Relaxed crystal structures

AuTaSe (P4/nmm), relaxed in r2SCAN+rVV10:
{"group": "P4/nmm", "origin": 2, "cell": {"a": 3.126, "c": 11.599}, "sites": [["Au", "2c", 0.25, 0.25, 0.0803], ["Ta", "2c", 0.25, 0.25, 0.758], ["Se", "2c", 0.25, 0.25, 0.3666]]}

AuTaSe (P-3), relaxed in r2SCAN+rVV10:
{"group": "P-3", "cell": {"a": 5.889, "c": 22.135}, "sites": [["Ta", "2d", "1/3", "2/3", 0], ["Ta", "2c", 0, 0, 0.1551], ["Ta", "2d", "1/3", "2/3", 0.1531], ["Ta", "2d", "2/3", "1/3", 0.1523], ["Se", "6g", 0.3174, -0.0004, 0.0752], ["Se", "6g", 0.3438, 0.002, 0.2302], ["Ta", "2c", 0, 0, 0.3092], ["Au", "6g", 0.5604, -0.0169, 0.3495], ["Ta", "2d", "1/3", "2/3", 0.461], ["Au", "6g", 0.8954, 0.2153, 0.4446]]}

TaAu3 (Pm-3m), relaxed in r2SCAN+rVV10:
{"group": "Pm-3m", "cell": {"a": 4.126}, "sites": [["Ta", "1a", 0, 0, 0], ["Au", "3c", 0, 0.5, 0.5]]}

AuTaSe (P2/m), relaxed in r2SCAN+rVV10:
{"group": "P2/m", "cell": {"a": 6.121, "b": 3.437, "c": 43.983, "beta": 90.83}, "sites": [["Se", "2m", 0.3403, 0, 0.0342], ["Se", "2n", 0.8394, 0.5, 0.0353], ["Ta", "2m", 0.0211, 0, 0.0718], ["Ta", "2n", 0.5032, 0.5, 0.0722], ["Se", "2m", 0.353, 0, 0.1107], ["Se", "2n", 0.8416, 0.5, 0.1102], ["Ta", "2m", 0.0328, 0, 0.1471], ["Se", "2m", 0.7103, 0, 0.1839], ["Se", "2n", 0.2232, 0.5, 0.1843], ["Ta", "2m", 0.0449, 0, 0.2223], ["Ta", "2n", 0.5577, 0.5, 0.2222], ["Se", "2m", 0.7238, 0, 0.2595], ["Se", "2n", 0.2256, 0.5, 0.2595], ["Au", "2m", 0.2356, 0, 0.3153], ["Au", "2m", 0.7273, 0, 0.3172], ["Au", "2n", -0.0096, 0.5, 0.3514], ["Au", "2n", 0.4791, 0.5, 0.3528], ["Au", "2m", 0.2358, 0, 0.3905], ["Au", "2m", 0.7409, 0, 0.3891], ["Au", "2n", -0.0096, 0.5, 0.4275], ["Au", "2n", 0.4939, 0.5, 0.4272], ["Ta", "2m", 0.2461, 0, 0.4625], ["Ta", "2m", 0.7456, 0, 0.4629], ["Ta", "1f", 0, 0.5, 0.5], ["Ta", "1h", 0.5, 0.5, 0.5]]}

AuTaSe (C2/m), relaxed in r2SCAN+rVV10:
{"group": "C2/m", "cell": {"a": 82.727, "b": 3.42, "c": 6.508, "beta": 93.22}, "sites": [["Ta", "4i", 0.2497, 0, 0.6787], ["Se", "4i", 0.7277, 0, 0.5785], ["Se", "4i", 0.2329, 0, 0.0701], ["Ta", "4i", 0.7103, 0, 0.2095], ["Se", "4i", 0.6973, 0, 0.8523], ["Se", "4i", 0.1945, 0, 0.4092], ["Ta", "4i", 0.1815, 0, 0.052], ["Se", "4i", 0.1635, 0, 0.689], ["Se", "4i", 0.6591, 0, 0.193], ["Ta", "4i", 0.6414, 0, 0.581], ["Ta", "4i", 0.1412, 0, 0.953], ["Se", "4i", 0.1259, 0, 0.3291], ["Se", "4i", 0.619, 0, 0.8334], ["Au", "4i", 0.095, 0, 0.3359], ["Au", "4i", 0.0913, 0, 0.8068], ["Au", "4i", 0.5764, 0, 0.0715], ["Au", "4i", 0.5742, 0, 0.5412], ["Au", "4i", 0.0559, 0, 0.2832], ["Au", "4i", 0.0563, 0, 0.7986], ["Au", "4i", 0.5369, 0, 0.026], ["Au", "4i", 0.5373, 0, 0.5281], ["Ta", "4i", 0.0189, 0, 0.2645], ["Ta", "4i", 0.0189, 0, 0.7632], ["Ta", "2b", 0, 0.5, 0], ["Ta", "2d", 0, 0.5, 0.5]]}

AuTaSe (C2/m), relaxed in r2SCAN+rVV10:
{"group": "C2/m", "cell": {"a": 70.802, "b": 3.432, "c": 6.662, "beta": 90.5}, "sites": [["Se", "4i", 0.2483, 0, 0.2756], ["Ta", "4i", 0.2333, 0, 0.931], ["Se", "4i", 0.2119, 0, 0.5876], ["Se", "4i", 0.708, 0, 0.0871], ["Ta", "4i", 0.6859, 0, 0.5007], ["Ta", "4i", 0.1867, 0, 0.8691], ["Se", "4i", 0.17, 0, 0.2594], ["Se", "4i", 0.661, 0, 0.7776], ["Se", "4i", 0.1244, 0, 0.039], ["Se", "4i", 0.1245, 0, 0.5285], ["Ta", "4i", 0.6073, 0, 0.2924], ["Ta", "4i", 0.6082, 0, 0.7906], ["Ta", "4i", 0.085, 0, 0.0055], ["Ta", "4i", 0.0847, 0, 0.5119], ["Au", "4i", 0.5649, 0, 0.2567], ["Au", "4i", 0.5644, 0, 0.7579], ["Au", "4i", 0.0432, 0, 0.0062], ["Au", "4i", 0.0432, 0, 0.5031], ["Au", "4i", 0.5213, 0, 0.252], ["Au", "4i", 0.5214, 0, 0.7519], ["Au", "2a", 0, 0, 0], ["Au", "2c", 0, 0, 0.5]]}

AuTaSe (C2/m), relaxed in r2SCAN+rVV10:
{"group": "C2/m", "cell": {"a": 112.038, "b": 3.492, "c": 6.464, "beta": 94.84}, "sites": [["Se", "4i", 0.2492, 0, 0.2777], ["Ta", "4i", 0.2393, 0, 0.9164], ["Se", "4i", 0.2265, 0, 0.5391], ["Se", "4i", 0.7227, 0, 0.0479], ["Ta", "4i", 0.7104, 0, 0.4356], ["Ta", "4i", 0.2099, 0, 0.7921], ["Se", "4i", 0.1976, 0, 0.1799], ["Se", "4i", 0.6939, 0, 0.6884], ["Ta", "4i", 0.6811, 0, 0.312], ["Se", "4i", 0.6711, 0, 0.9494], ["Se", "4i", 0.1695, 0, 0.5051], ["Ta", "4i", 0.1597, 0, 0.1429], ["Se", "4i", 0.1463, 0, 0.7716], ["Se", "4i", 0.6433, 0, 0.2753], ["Ta", "4i", 0.6302, 0, 0.6564], ["Ta", "4i", 0.13, 0, 0.0306], ["Se", "4i", 0.1188, 0, 0.4029], ["Se", "4i", 0.6139, 0, 0.9045], ["Au", "4i", 0.0959, 0, 0.3872], ["Au", "4i", 0.0942, 0, 0.8883], ["Au", "4i", 0.5818, 0, 0.1269], ["Au", "4i", 0.5819, 0, 0.6119], ["Au", "4i", 0.0682, 0, 0.35], ["Au", "4i", 0.0682, 0, 0.8499], ["Ta", "4i", 0.555, 0, 0.0804], ["Ta", "4i", 0.555, 0, 0.5809], ["Ta", "4i", 0.0409, 0, 0.3102], ["Ta", "4i", 0.0409, 0, 0.8096], ["Au", "4i", 0.5278, 0, 0.0405], ["Au", "4i", 0.5278, 0, 0.5409], ["Au", "4i", 0.014, 0, 0.2704], ["Au", "4i", 0.0139, 0, 0.7706], ["Au", "2b", 0, 0.5, 0], ["Au", "2d", 0, 0.5, 0.5]]}

AuTaSe (C2/m), relaxed in r2SCAN+rVV10:
{"group": "C2/m", "cell": {"a": 132.07, "b": 3.423, "c": 6.603, "beta": 94.44}, "sites": [["Se", "4i", 0.2491, 0, 0.2756], ["Ta", "4i", 0.241, 0, 0.9189], ["Se", "4i", 0.2301, 0, 0.5466], ["Se", "4i", 0.7268, 0, 0.0515], ["Ta", "4i", 0.7163, 0, 0.4439], ["Ta", "4i", 0.2161, 0, 0.7976], ["Se", "4i", 0.2056, 0, 0.1905], ["Se", "4i", 0.7023, 0, 0.6948], ["Ta", "4i", 0.6915, 0, 0.3237], ["Se", "4i", 0.6833, 0, 0.9659], ["Se", "4i", 0.1815, 0, 0.5176], ["Ta", "4i", 0.1735, 0, 0.1605], ["Se", "4i", 0.162, 0, 0.7975], ["Se", "4i", 0.6598, 0, 0.2985], ["Ta", "4i", 0.648, 0, 0.6898], ["Ta", "4i", 0.1484, 0, 0.0619], ["Se", "4i", 0.1392, 0, 0.4378], ["Se", "4i", 0.6346, 0, 0.9501], ["Se", "4i", 0.1141, 0, 0.1788], ["Se", "4i", 0.1141, 0, 0.6749], ["Ta", "4i", 0.6047, 0, 0.4124], ["Ta", "4i", 0.6048, 0, 0.9125], ["Ta", "4i", 0.0925, 0, 0.1431], ["Ta", "4i", 0.0925, 0, 0.6439], ["Ta", "4i", 0.5809, 0, 0.3754], ["Ta", "4i", 0.5809, 0, 0.8756], ["Au", "4i", 0.0696, 0, 0.108], ["Au", "4i", 0.0696, 0, 0.608], ["Au", "4i", 0.558, 0, 0.34], ["Au", "4i", 0.558, 0, 0.8399], ["Au", "4i", 0.0463, 0, 0.0718], ["Au", "4i", 0.0463, 0, 0.5719], ["Au", "4i", 0.5347, 0, 0.3039], ["Au", "4i", 0.5347, 0, 0.804], ["Au", "4i", 0.0232, 0, 0.036], ["Au", "4i", 0.0232, 0, 0.536], ["Au", "4i", 0.5116, 0, 0.268], ["Au", "4i", 0.5116, 0, 0.768], ["Au", "2a", 0, 0, 0], ["Au", "2c", 0, 0, 0.5]]}

AuTaSe (Pnma), relaxed in r2SCAN+rVV10:
{"group": "Pnma", "cell": {"a": 6.144, "b": 3.3, "c": 12.653}, "sites": [["Ta", "4c", 0.1487, 0.25, 0.5526], ["Au", "4c", 0.0064, 0.25, 0.0959], ["Se", "4c", 0.5842, 0.25, 0.1585]]}

Ta3Au2Se (P4/nmm), relaxed in r2SCAN+rVV10:
{"group": "P4/nmm", "origin": 2, "cell": {"a": 3.382, "c": 19.045}, "sites": [["Au", "2c", 0.25, 0.25, 0.04], ["Au", "2c", 0.25, 0.25, 0.881], ["Ta", "2c", 0.25, 0.25, 0.1967], ["Ta", "2c", 0.25, 0.25, 0.7234], ["Ta", "2c", 0.25, 0.25, 0.3604], ["Se", "2c", 0.25, 0.25, 0.575]]}

AuTaSe (Cc), relaxed in r2SCAN+rVV10:
{"group": "Cc", "cell": {"a": 90.025, "b": 3.486, "c": 6.094, "beta": 90.64}, "sites": [["Au", "4a", 0, 0.0004, 0], ["Au", "4a", 0.0175, 0.4874, 0.2533], ["Au", "4a", 0.3215, 0.4939, 0.9718], ["Au", "4a", 0.3393, 0.0007, 0.7243], ["Au", "4a", 0.4098, 0.0002, 0.2346], ["Au", "4a", 0.4278, 0.4999, 0.4876], ["Au", "4a", 0.4464, -0.0001, 0.2408], ["Au", "4a", 0.4647, 0.5002, 0.4939], ["Ta", "4a", 0.0633, 0.2479, 0.5997], ["Ta", "4a", 0.1337, 0.25, 0.6154], ["Ta", "4a", 0.2048, 0.25, 0.6236], ["Ta", "4a", 0.2757, 0.2506, 0.3039], ["Ta", "4a", 0.3561, 0.5011, 0.477], ["Ta", "4a", 0.3744, -0.0004, 0.2292], ["Ta", "4a", 0.3926, 0.5, 0.4818], ["Ta", "4a", 0.483, 0.0017, 0.2468], ["Se", "4a", 0.0451, 0.2581, 0.2656], ["Se", "4a", 0.0813, 0.2517, 0.2699], ["Se", "4a", 0.1153, 0.2499, 0.945], ["Se", "4a", 0.152, 0.25, 0.951], ["Se", "4a", 0.1865, 0.25, 0.2881], ["Se", "4a", 0.2232, 0.25, 0.2941], ["Se", "4a", 0.2578, 0.2512, 0.9687], ["Se", "4a", 0.294, 0.2573, 0.9763]]}

AuTaSe (P21/m), no spin, relaxed in r2SCAN+rVV10:
{"group": "P2_1/m", "cell": {"a": 6.322, "b": 3.443, "c": 54.525, "beta": 89.54}, "sites": [["Se", "2e", 0.5864, 0.25, 0.0287], ["Se", "2e", 0.0903, 0.75, 0.0276], ["Ta", "2e", 0.246, 0.25, 0.0581], ["Ta", "2e", 0.767, 0.75, 0.0581], ["Se", "2e", 0.5826, 0.25, 0.0875], ["Se", "2e", 0.0858, 0.75, 0.0886], ["Se", "2e", 0.9071, 0.25, 0.1448], ["Se", "2e", 0.4028, 0.75, 0.1436], ["Ta", "2e", 0.2444, 0.25, 0.1739], ["Ta", "2e", 0.7207, 0.75, 0.1738], ["Se", "2e", 0.9028, 0.25, 0.2031], ["Se", "2e", 0.3995, 0.75, 0.2047], ["Se", "2e", 0.141, 0.25, 0.2592], ["Se", "2e", 0.6423, 0.25, 0.2592], ["Ta", "2e", 0.3899, 0.75, 0.2824], ["Ta", "2e", 0.8901, 0.75, 0.2825], ["Ta", "2e", 0.1382, 0.25, 0.3122], ["Ta", "2e", 0.6379, 0.25, 0.3122], ["Ta", "2e", 0.3861, 0.75, 0.3408], ["Ta", "2e", 0.886, 0.75, 0.3408], ["Au", "2e", 0.134, 0.25, 0.3688], ["Au", "2e", 0.6342, 0.25, 0.3687], ["Au", "2e", 0.3821, 0.75, 0.398], ["Au", "2e", 0.882, 0.75, 0.398], ["Au", "2e", 0.13, 0.25, 0.4274], ["Au", "2e", 0.6301, 0.25, 0.4274], ["Au", "2e", 0.3779, 0.75, 0.4563], ["Au", "2e", 0.8781, 0.75, 0.4563], ["Au", "2e", 0.1261, 0.25, 0.4856], ["Au", "2e", 0.6259, 0.25, 0.4856]]}
